Relaxed surfaces of La2Rh2In (P4/mbm)

Miller indices refer to the conventional cell with roughly a = 7.7 Å, c = 3.8 Å. A slab's termination, or an adsorbate's site, needn't be the most stable one. Unless it was free, the lattice is the bulk crystal's, which may come from another functional.

A (201) slab with N2 added as an adsorbate (In6La12N2Rh12), relaxed in RPBE with the first 16 atoms held:
32
Lattice="7.8038 0 0 0 11.2012 0 0 0 22.7592" pbc="T T F"
La 5.088 3.571 6.929
La 6.618 9.171 6.929
Rh 6.56 1.065 7.054
Rh 5.145 6.666 7.054
In 3.874 0.211 7.422
In 0.028 5.811 7.422
La 1.211 2.546 7.793
La 2.691 8.147 7.793
Rh 2.875 4.834 7.975
Rh 1.027 10.434 7.975
Rh 6.774 3.726 9.233
Rh 4.932 9.327 9.233
La 6.393 0.688 9.721
La 5.313 6.289 9.721
In 3.902 3.046 10.13
In 0 8.647 10.13
La 1.415 5.41 10.541
La 2.487 11.011 10.541
Rh 1.027 2.368 11.024
Rh 2.894 7.962 11.02
Rh 4.944 1.257 12.291
Rh 6.77 6.861 12.297
La 6.588 3.554 12.459
La 5.111 9.155 12.454
In 3.934 5.895 12.849
In 7.762 0.292 12.85
Rh 1.268 5.011 13.206
Rh 2.625 10.637 13.205
La 2.714 2.519 13.334
La 1.173 8.124 13.357
N 1.295 7.736 16.477
N 1.392 7.578 17.57

A (201) slab with N2 added as an adsorbate (In6La12N2Rh12), relaxed in RPBE with the first 16 atoms held:
32
Lattice="7.8038 0 0 0 11.2012 0 0 0 22.7592" pbc="T T F"
La 5.088 3.571 6.929
La 6.618 9.171 6.929
Rh 6.56 1.065 7.054
Rh 5.145 6.666 7.054
In 3.874 0.211 7.422
In 0.028 5.811 7.422
La 1.211 2.546 7.793
La 2.691 8.147 7.793
Rh 2.875 4.834 7.975
Rh 1.027 10.434 7.975
Rh 6.774 3.726 9.233
Rh 4.932 9.327 9.233
La 6.393 0.688 9.721
La 5.313 6.289 9.721
In 3.902 3.046 10.13
In 0 8.647 10.13
La 1.399 5.406 10.545
La 2.483 11.014 10.542
Rh 1.024 2.385 11.013
Rh 2.877 7.963 11.024
Rh 4.932 1.265 12.27
Rh 6.769 6.859 12.283
La 5.118 9.153 12.449
La 6.579 3.555 12.556
In 7.768 0.296 12.845
In 3.935 5.891 12.847
Rh 1.269 5.031 13.214
Rh 2.636 10.645 13.207
La 2.704 2.524 13.329
La 1.189 8.132 13.329
N 6.288 3.528 15.584
N 6.248 3.55 16.694

A (201) slab with N2 added as an adsorbate (In6La12N2Rh12), relaxed in RPBE with the first 16 atoms held:
32
Lattice="7.8038 0 0 0 11.2012 0 0 0 22.7592" pbc="T T F"
La 5.088 3.571 6.929
La 6.618 9.171 6.929
Rh 6.56 1.065 7.054
Rh 5.145 6.666 7.054
In 3.874 0.211 7.422
In 0.028 5.811 7.422
La 1.211 2.546 7.793
La 2.691 8.147 7.793
Rh 2.875 4.834 7.975
Rh 1.027 10.434 7.975
Rh 6.774 3.726 9.233
Rh 4.932 9.327 9.233
La 6.393 0.688 9.721
La 5.313 6.289 9.721
In 3.902 3.046 10.13
In 0 8.647 10.13
La 2.495 11.001 10.534
La 1.413 5.407 10.551
Rh 2.82 7.936 10.982
Rh 1.048 2.378 11.05
Rh 6.697 6.853 12.231
Rh 4.989 1.21 12.292
La 6.627 3.567 12.419
La 5.115 9.148 12.448
In 7.776 0.281 12.846
In 3.94 5.862 12.834
Rh 2.616 10.556 13.187
La 1.193 8.021 13.333
La 2.792 2.421 13.394
Rh 1.48 4.881 13.719
N 0.407 4.566 15.328
N 7.723 4.463 16.347
